Relaxed structures: amorphous Ge25As24S51

A learned potential made each cell by melting and quenching, and set its density. DFT then relaxed only the atoms.

A cell of the glass (As20Ge20S41), relaxed in r2SCAN-D3:
81
Lattice="13.0228 0 0 0 13.0228 0 0 0 13.0228" pbc="T T T"
As 4.155 8.759 0.338
Ge 2.651 1.361 0.615
As 8.775 12.645 0.606
As 11.775 1.46 0.674
Ge 1.168 7.122 1.036
S 9.582 9.37 1.119
S 13.008 5.229 1.165
As 10.931 7.555 1.259
As 6.094 2.269 1.404
As 5.199 11.853 1.393
As 4.348 5.266 1.459
As 6.216 9.607 1.514
S 10.524 3.072 1.642
S 10.78 12.736 1.727
S 0.763 1.687 1.987
S 12.767 8.617 2.013
As 8.256 5.346 2.218
As 3.288 7.389 2.206
As 7.044 0.229 2.407
Ge 0.915 3.882 2.734
Ge 3.982 1.796 2.88
S 3.177 4.119 3.146
S 3.702 11.468 3.051
As 7.084 3.44 3.315
As 6.033 5.656 3.258
S 6.048 9.064 3.669
S 12.015 0.855 4.44
S 13.008 4.259 4.711
As 4.952 10.738 4.792
S 9.32 11.757 5.083
S 12.388 10.42 5.158
S 10.183 7.841 5.311
S 9.64 4.164 5.582
S 6.421 0.821 5.769
Ge 0.082 2.247 5.76
S 2.175 1.471 5.886
As 3.04 9.219 5.85
Ge 11.366 12.317 5.922
Ge 9.629 6.123 6.627
As 11.765 8.826 6.622
Ge 8.051 12.615 6.631
S 4.902 3.853 6.678
S 7.419 6.404 7.008
S 3.989 7.524 6.988
Ge 6.657 2.58 7.193
S 2.17 10.674 7.379
Ge 3.342 2.476 7.536
Ge 9.011 3.206 7.581
S 12.199 2.471 7.736
S 6.961 11.019 7.755
S 9.313 0.859 8.067
Ge 11.642 0.256 8.295
S 10.651 10.06 8.26
S 10.736 6.122 8.53
Ge 8.485 9.641 8.649
As 4.459 0.543 8.692
S 2.127 3.662 8.988
As 7.545 7.376 9.018
Ge 5.059 7.762 8.995
S 6.359 1.599 9.184
Ge 2.375 9.825 9.419
Ge 9.209 4.752 9.723
S 1.159 7.963 9.747
S 4.53 9.712 9.95
S 5.299 4.391 10.585
Ge 3.42 3.127 10.736
S 1.704 11.511 10.702
S 3.648 0.929 10.75
As 4.112 6.278 10.807
S 8.284 10.141 10.903
S 10.852 3.792 11.056
S 11.564 11.275 11.48
S 11.296 7.664 11.85
Ge 0.53 8.288 11.87
Ge 10.131 9.717 12.016
S 8.839 1.218 12.081
S 5.505 7.24 12.344
As 0.527 10.734 12.439
S 2.353 3.491 12.61
Ge 9.46 3.337 12.725
S 7.976 4.998 13.007

A cell of the glass (As18Ge20S40), relaxed in r2SCAN-D3:
78
Lattice="12.8621 0 0 0 12.8621 0 0 0 12.8621" pbc="T T T"
As 9.114 10.655 0.027
S 7.419 6.535 0.052
S 1.263 11.213 0.268
Ge 3.445 11.663 0.304
As 2.908 3.334 0.427
As 0.568 2.406 0.539
Ge 2.028 9.127 0.465
S 2.617 5.539 0.597
S 4.185 9.599 0.817
Ge 5.802 1.087 1.044
Ge 8.032 4.569 0.999
Ge 12.132 6.856 1.64
S 10.158 1.693 1.727
S 3.82 0.366 1.825
S 12.763 4.112 1.898
S 7.197 12.389 1.873
S 1.333 7.978 2.226
Ge 6.457 3.127 2.304
S 9.477 5.238 2.598
S 11.396 10.062 2.556
Ge 10.808 3.467 2.962
S 4.739 4.315 3.047
Ge 8.628 0.738 3.055
As 7.309 7.537 3.57
S 7.708 9.753 3.552
S 11.865 6.782 3.922
Ge 9.787 10.344 4.04
S 7.539 2.363 4.099
Ge 12.692 8.889 4.144
As 5.003 7.818 4.31
As 2.168 2.235 4.628
S 0.073 1.398 4.705
S 9.477 12.446 4.739
Ge 5.203 5.48 4.96
As 1.847 4.764 5.061
S 2.718 11.228 5.083
Ge 11.64 3.144 5.311
As 8.521 6.779 5.677
Ge 1.947 9.156 5.761
S 10.643 9.442 5.927
S 7.142 4.998 5.956
Ge 5.966 10.992 6.143
S 3.626 4.988 6.452
S 5.087 8.486 6.508
As 12.005 11.207 6.589
S 3.007 1.763 6.673
S 10.099 2.3 6.703
As 0.248 4.386 6.935
Ge 3.006 12.394 6.947
S 12.049 6.36 7.254
Ge 7.224 8.162 7.252
S 7.749 10.267 7.621
As 0.669 9.802 7.895
S 4.967 12.026 7.918
As 11.773 1.377 8.027
As 10.091 5.47 7.976
S 10.842 12.179 8.309
S 1.531 11.772 8.533
S 7.035 7.015 9.207
As 9.225 7.058 9.625
S 1.734 2.107 9.887
As 9.84 9.545 9.867
S 3.378 5.362 10.015
S 11.072 2.181 10.055
S 5.43 2.595 10.299
As 7.969 12.61 10.314
Ge 3.382 3.276 10.839
S 12.68 5.269 10.871
As 7.632 10.192 10.856
Ge 0.045 3.027 11.028
S 4.097 12.208 11.125
S 1.512 8.264 11.321
Ge 5.864 0.684 11.444
Ge 1.833 6.071 11.446
S 9.559 12.694 11.917
S 9.202 3.963 12.031
As 9.504 6.244 12.046
S 10.729 9.348 11.959

A cell of the glass (As20Ge20S42), relaxed in r2SCAN-D3:
82
Lattice="13.0781 0 0 0 13.0781 0 0 0 13.0781" pbc="T T T"
Ge 4.552 9.999 0.112
S 2.054 10.428 0.125
S 7.504 8.896 0.212
S 3.079 1.722 0.479
S 0.643 3.956 0.568
S 8.972 12.373 0.749
As 11.524 3.9 0.824
S 5.975 3.528 1.099
As 4.413 7.579 1.18
As 5.227 1.379 1.26
Ge 12.593 0.037 1.538
As 2.053 7.262 1.654
Ge 8.284 10.426 1.658
Ge 1.787 0.809 2.021
Ge 1.542 10.604 2.311
Ge 2.309 4.298 2.408
S 12.472 11.066 2.367
S 11.098 1.215 2.644
S 9.778 9.217 2.792
S 6.702 11.274 3.024
S 2.901 12.22 2.991
As 11.799 4.791 3.1
S 1.758 8.691 3.373
S 1.433 2.323 3.689
S 9.633 4.783 3.698
As 12.236 2.535 4.159
S 2.159 5.472 4.5
As 10.004 10.757 4.483
Ge 7.643 10.48 4.936
As 11.581 7.562 5.135
S 7.06 8.344 5.113
S 6.149 5.157 5.182
As 9.538 6.133 5.53
As 4.873 8.559 5.683
S 4.375 12.76 5.665
S 7.469 1.694 5.769
Ge 0.544 4.653 5.793
S 1.314 10.782 5.949
As 4.524 6.163 6.422
As 10.605 9.391 6.483
S 1.411 0.993 6.719
Ge 6.663 3.57 6.678
Ge 6.173 0.142 6.795
S 12.987 6.849 6.781
S 11.12 12.842 6.807
Ge 12.474 10.978 6.98
S 7.46 11.417 6.95
As 10.332 4.396 7.109
S 4.523 3.138 7.257
Ge 2.735 12.171 7.377
S 4.927 8.95 7.919
S 1.648 4.21 8.092
As 7.823 6.802 8.243
As 8.216 4.356 8.475
Ge 11.712 5.932 8.511
Ge 1.227 2.003 8.584
As 5.391 6.86 8.699
S 6.077 0.451 9.042
Ge 11.496 13.013 8.984
Ge 4.704 2.171 9.24
S 12.873 11.284 9.205
S 1.846 7.155 9.411
S 12.305 1.967 9.574
S 10.979 7.681 9.661
As 0.669 5.28 9.856
S 2.749 1.532 10.138
S 9.607 12.862 10.205
Ge 8.892 7.175 10.439
S 5.477 3.879 10.47
S 4.207 9.426 10.993
As 8.482 9.536 11.3
Ge 2.858 7.714 11.369
S 8.814 3.455 11.804
S 10.628 9.804 11.969
Ge 6.665 2.963 12.134
Ge 10.39 12.008 12.135
S 6.128 0.813 12.312
S 12.278 0.074 12.43
As 8.828 5.651 12.53
S 4.11 6.225 12.494
S 11.037 5.877 12.804
As 0.982 8.449 12.841

A cell of the glass (As20Ge21S42), relaxed in r2SCAN-D3:
83
Lattice="13.129 0 0 0 13.129 0 0 0 13.129" pbc="T T T"
S 0.965 9.704 0.03
S 0.22 12.984 0.032
S 12.126 4.129 0.363
S 4.352 11.045 0.51
Ge 9.895 3.208 0.819
S 8.815 8.711 0.765
Ge 10.361 12.406 1.132
As 8.262 10.823 1.325
Ge 0.623 11.401 1.559
As 0.355 6.647 2.103
S 11.755 10.699 2.42
S 1.623 4.989 2.755
As 11.105 6.317 2.847
S 3.34 8.366 3.004
S 10.024 0.422 3.29
As 1.978 12.3 3.372
S 0.229 0.506 3.696
S 7.585 2.725 3.699
As 11.393 4.112 3.865
As 6.759 12.438 3.87
As 1.309 8.254 3.953
S 5.721 10.446 3.988
As 11.556 12.286 4.197
S 7.991 6.054 4.5
As 4.872 0.673 4.6
S 11.218 7.876 4.613
Ge 9.133 4.034 4.713
As 4.746 4.333 4.937
Ge 1.379 4.869 5.021
As 4.327 7.648 4.962
Ge 1.884 10.461 5.076
S 2.869 3.22 5.409
As 6.286 2.461 5.554
Ge 9.315 7.404 5.606
Ge 4.325 10.165 5.8
As 2.154 7.063 5.941
As 8.287 12.313 5.888
Ge 12.242 4.796 6.225
As 8.301 9.772 6.348
S 0.343 10.878 6.635
Ge 4.698 12.55 6.729
As 10.686 1.67 6.788
S 5.108 5.593 6.833
S 12.697 2.602 6.884
S 9.176 3.43 6.874
S 9.524 6.631 7.645
S 10.069 10.298 7.643
S 2.897 0.154 7.832
S 6.681 9.279 7.814
As 6.909 12.935 7.763
Ge 0.866 9.797 8.557
Ge 4.445 4.578 8.697
Ge 10.433 8.364 8.718
S 2.341 3.754 8.842
S 2.877 8.97 8.767
S 10.262 1.007 8.898
S 5.539 2.653 8.889
S 12.628 8.05 8.989
Ge 3.486 1.797 9.268
As 7.221 10.97 9.281
S 0.676 11.665 9.843
S 11.055 4.629 9.982
S 4.89 6.171 10.112
S 5.122 11.25 10.161
Ge 11.129 2.416 10.433
Ge 2.733 7.001 10.386
S 9.039 8.092 10.441
S 0.157 1.886 10.604
Ge 0.983 3.948 11.304
As 3.163 1.119 11.672
S 10.824 10.841 11.662
Ge 13.003 11.218 11.824
As 3.252 10.024 11.922
S 9.826 1.754 12.066
Ge 10.903 5.359 12.113
S 5.385 1.179 12.17
Ge 10.242 8.73 12.196
Ge 5.675 12.131 12.207
S 11.958 7.353 12.34
S 3.855 8.004 12.281
S 2.802 3.13 12.505
S 7.836 11.904 12.512
S 8.928 5.203 12.987

A cell of the glass (As20Ge20S42), relaxed in r2SCAN-D3:
82
Lattice="13.0781 0 0 0 13.0781 0 0 0 13.0781" pbc="T T T"
S 0.887 4.306 0.234
As 12.211 5.606 0.487
As 3.763 8.376 0.683
Ge 11.103 9.975 0.652
S 4.713 12.995 0.83
S 11.391 2.014 0.932
As 10.448 3.99 1.399
As 6.111 8.239 1.449
S 0.064 9.624 1.526
Ge 7.913 11.177 1.553
S 6.278 3.256 2.016
S 8.184 0.223 2.177
Ge 6.093 1.033 2.179
S 9.702 10.098 2.386
S 6.053 10.334 2.388
Ge 0.871 12.995 2.39
As 2.788 6.963 2.539
S 2.27 1.991 2.864
As 5.226 6.704 3.313
As 12.938 8.513 3.56
S 2.567 11.727 3.577
S 12.595 4.647 3.798
S 2.058 8.483 4.019
Ge 3.302 0.579 4.295
S 5.513 0.76 4.318
S 10.724 0.55 4.525
Ge 0.791 2.813 4.631
As 12.925 0.158 4.81
S 5.467 8.352 4.763
Ge 12.866 10.697 4.965
S 2.36 4.266 5.602
Ge 11.701 4.868 5.805
S 9.477 5.131 5.87
As 6.358 4.173 5.973
As 8.605 3.049 6.088
S 10.737 10.387 6.247
Ge 10.176 12.67 6.43
S 2.724 0.729 6.458
S 12.664 6.705 6.647
S 7.952 12.824 6.609
Ge 5.462 7.674 6.9
S 0.99 10.352 6.905
S 12.154 3.033 7.021
Ge 3.07 2.864 7.123
S 6.269 9.766 7.312
S 3.34 7.444 7.584
As 6.912 5.832 7.772
As 5.411 2.92 7.872
Ge 12.217 10.779 8.014
S 8.87 2.66 8.367
As 7.733 0.688 8.65
As 11.4 13.058 8.558
Ge 0.048 3.918 8.831
As 12.882 6.401 8.852
S 2.005 2.945 9.134
S 5.417 4.811 9.115
As 10.466 6.294 9.428
Ge 6.289 10.049 9.489
As 9.369 12.097 9.582
Ge 3.755 7.926 9.714
S 12.352 9.403 9.787
S 2.994 10.003 9.923
S 5.93 7.897 10.235
As 10.25 8.717 10.282
S 4.082 12.972 10.357
S 11.825 3.124 10.62
S 2.689 6.37 10.891
Ge 4.531 10.94 11.344
Ge 10.952 5.094 11.496
S 6.851 2.017 11.725
S 1.195 0.768 12.022
Ge 4.803 1.112 12.009
As 9.478 12.768 12.016
S 3.738 3.006 12.415
S 7.963 11.113 12.383
S 6.024 5.775 12.548
S 10.405 8.216 12.489
Ge 0.016 2.372 12.569
S 9.161 4.408 12.605
S 11.496 11.808 12.564
As 3.773 6.088 12.832
Ge 5.822 3.605 12.933

A cell of the glass (As18Ge20S40), relaxed in r2SCAN-D3:
78
Lattice="12.8621 0 0 0 12.8621 0 0 0 12.8621" pbc="T T T"
Ge 7.015 6.727 0.047
S 9.5 11.658 -0.001
As 7.913 3.274 0.164
S 8.936 7.811 0.399
Ge 5.53 3.7 0.738
S 1.915 5.013 1.442
S 1.113 1.232 1.643
As 1.314 8.553 1.746
S 6.083 5.684 1.783
S 4.543 2.381 2.182
Ge 2.374 2.977 2.231
S 1.219 10.791 2.18
As 3.815 8.194 2.297
S 11.864 4.364 2.572
As 0.894 5.255 3.52
S 10.527 1.455 3.674
S 7.302 11.215 3.662
S 8.915 4.944 4.02
S 3.566 6.759 4.048
As 4.074 10.025 4.012
S 11.217 11.042 4.218
Ge 10.735 3.643 4.344
Ge 0.565 10.654 4.318
S 7.303 1.773 4.44
S 1.899 3.379 4.37
As 6.444 9.273 4.491
S 0.753 8.546 5.032
Ge 10.75 0.03 5.329
Ge 6.943 12.64 5.339
As 2.977 8.345 5.576
S 1.702 11.835 5.82
As 8.146 5.823 5.94
S 6.074 4.965 5.978
Ge 6.455 2.813 6.232
As 12.319 6.144 6.448
S 9.995 8.841 6.433
S 4.459 1.924 6.497
As 11.602 3.755 6.59
S 8.829 12.323 6.719
S 6.377 9.652 6.76
As 4.961 12.601 6.905
S 12.047 0.751 6.951
Ge 8.5 10.095 7.412
As 0.04 11.539 7.376
Ge 9.351 4.162 7.451
As 1.504 5.528 7.576
S 7.887 2.547 7.929
Ge 10.877 7.473 8.05
S 2.062 1.396 8.583
As 2.157 7.636 8.593
S 6.155 12.734 8.746
S 4.447 7.13 8.794
S 12.385 8.75 9.15
S 3.093 10.778 9.314
Ge 1.49 12.262 9.318
S 4.612 3.54 9.532
S 10.087 4.633 9.525
S 8.342 9.807 9.645
As 9.161 6.72 9.684
S 10.433 12.653 9.793
Ge 3.205 2.035 10.37
Ge 4.992 11.594 10.502
Ge 10.081 10.732 10.895
Ge 4.185 6.955 10.974
As 1.759 6.958 11.08
Ge 11.769 8.903 11.308
Ge 4.928 4.653 11.403
S 7.329 4.992 11.428
S 1.65 3.228 11.499
S 0.7 12.314 11.478
S 7.792 1.608 11.589
S 4.15 0.607 11.698
Ge 9.863 0.698 11.745
As 10.427 6.828 11.813
S 5.749 8.272 11.95
As 1.329 9.16 12.116
Ge 0.513 1.508 12.361
S 11.23 2.268 12.478
